Relaxed structures from a DFT study of Mg at the coincidence interface of Cu(111) with N-terminated WC-type TaN(0001)

They can include metastable forms and reference structures, such as a clean host or a free molecule. Learned potentials proposed many of the starting structures, and made any amorphous part.

A slab (Cu83MgN36Ta27), relaxed in r2SCAN with the first 30 atoms held:
147
Lattice="7.5849 4.3791 0 -7.5849 4.3791 0 0 0 35.15" pbc="T T F"
Ta 0.838 1.462 13.418
Ta -1.683 2.925 13.418
Ta 3.374 2.925 13.418
Ta -4.218 4.389 13.418
Ta 0.839 4.39 13.418
Ta 5.895 4.39 13.418
Ta -1.69 5.841 13.418
Ta 3.366 5.841 13.418
Ta 0.846 7.304 13.418
N -3.373 2.926 14.565
N 1.684 2.925 14.565
N -0.845 7.305 14.565
N -0.845 1.466 14.683
N -5.901 4.385 14.675
N -0.845 4.385 14.675
N 4.212 4.385 14.675
N -3.373 5.845 14.683
N 1.684 5.845 14.683
Cu 0.448 0.782 16.236
Cu -0.899 2.927 16.236
Cu 4.157 2.927 16.236
Cu -4.612 5.067 16.236
Cu 0.445 5.067 16.236
Cu 5.502 5.067 16.236
Cu -2.08 5.161 16.236
Cu 2.977 5.161 16.236
Cu 1.629 7.306 16.236
Cu -3.373 2.926 16.441
Cu 1.684 2.925 16.441
Cu -0.845 7.305 16.441
Mg 2.526 1.466 5.235
N 1.716 2.87 6.415
N -5.869 4.44 6.415
N -3.437 5.844 6.415
N -0.828 1.465 6.493
N -3.381 2.94 6.492
N -0.833 4.403 6.483
N 4.204 4.37 6.493
N 1.662 5.844 6.483
N -0.832 7.282 6.485
Ta -1.687 2.928 7.531
Ta 0.862 4.349 7.52
Ta 5.898 4.383 7.532
Ta -1.732 5.845 7.52
Ta 3.367 5.846 7.531
Ta 0.863 7.343 7.52
Ta 0.803 1.466 7.618
Ta 3.388 2.958 7.618
Ta -4.197 4.353 7.617
N -0.845 1.466 9.116
N -3.373 2.925 9.116
N 1.679 2.933 9.091
N -5.906 4.379 9.091
N -0.845 4.386 9.097
N 4.212 4.386 9.116
N -3.365 5.846 9.091
N 1.683 5.845 9.097
N -0.845 7.306 9.098
Ta 0.84 1.466 10.516
Ta -1.687 2.927 10.51
Ta 3.369 2.926 10.516
Ta -4.216 4.385 10.516
Ta 0.839 4.389 10.499
Ta 5.898 4.384 10.511
Ta -1.683 5.846 10.5
Ta 3.367 5.845 10.51
Ta 0.838 7.301 10.5
N -0.846 1.466 11.932
N -3.373 2.925 11.925
N 1.682 2.928 11.925
N -5.903 4.383 11.93
N -0.845 4.386 11.927
N 4.212 4.387 11.931
N -3.37 5.845 11.931
N 1.683 5.845 11.928
N -0.844 7.304 11.921
Cu -5.905 4.388 18.299
Cu -0.848 4.388 18.298
Cu 4.208 4.388 18.298
Cu -2.105 2.178 18.366
Cu 0.396 2.203 18.366
Cu 2.951 2.178 18.367
Cu -3.362 4.404 18.365
Cu 1.696 4.404 18.364
Cu 6.752 4.404 18.365
Cu -2.134 6.582 18.366
Cu 0.422 6.557 18.366
Cu 2.924 6.583 18.365
Cu -0.85 1.472 20.435
Cu 1.676 1.464 20.415
Cu -4.647 3.668 20.414
Cu -2.107 3.663 20.412
Cu 0.411 3.667 20.411
Cu 2.949 3.663 20.412
Cu 5.465 3.667 20.411
Cu -0.854 5.843 20.411
Cu 4.204 5.846 20.412
Cu -3.38 5.851 20.438
Cu 1.677 5.853 20.434
Cu 0.421 8.042 20.412
Cu 0.415 0.743 22.489
Cu -3.378 2.937 22.476
Cu -0.848 2.936 22.483
Cu 1.679 2.936 22.477
Cu 4.204 2.937 22.488
Cu -4.645 5.125 22.494
Cu -2.116 5.123 22.489
Cu 0.411 5.125 22.484
Cu 2.942 5.128 22.483
Cu 5.468 5.124 22.484
Cu -0.854 7.313 22.471
Cu 1.676 7.319 22.488
Cu -2.113 2.211 24.545
Cu 0.421 2.206 24.549
Cu -0.85 4.395 24.547
Cu 1.68 4.4 24.545
Cu 4.202 4.402 24.547
Cu 6.733 4.394 24.544
Cu -2.121 6.585 24.548
Cu 0.409 6.59 24.544
Cu 2.942 6.597 24.548
Cu 2.941 2.208 24.559
Cu -5.905 4.401 24.561
Cu -3.381 4.399 24.559
Cu -0.849 1.482 26.595
Cu 1.697 1.47 26.647
Cu -4.644 3.695 26.646
Cu -2.125 3.675 26.607
Cu 0.413 3.668 26.597
Cu 2.94 3.661 26.607
Cu 5.468 3.668 26.596
Cu -3.399 5.85 26.642
Cu -0.855 5.862 26.595
Cu 1.678 5.863 26.595
Cu 4.202 5.862 26.597
Cu 0.421 8.055 26.606
Cu 0.385 0.75 28.617
Cu -3.369 2.921 28.619
Cu -0.851 2.94 28.646
Cu 1.664 2.963 28.619
Cu 4.213 2.963 28.616
Cu -2.094 5.129 28.616
Cu 2.938 5.134 28.646
Cu -0.857 7.319 28.643
Cu 1.661 7.3 28.616
Cu 0.41 5.131 28.651
Cu 5.466 5.131 28.651
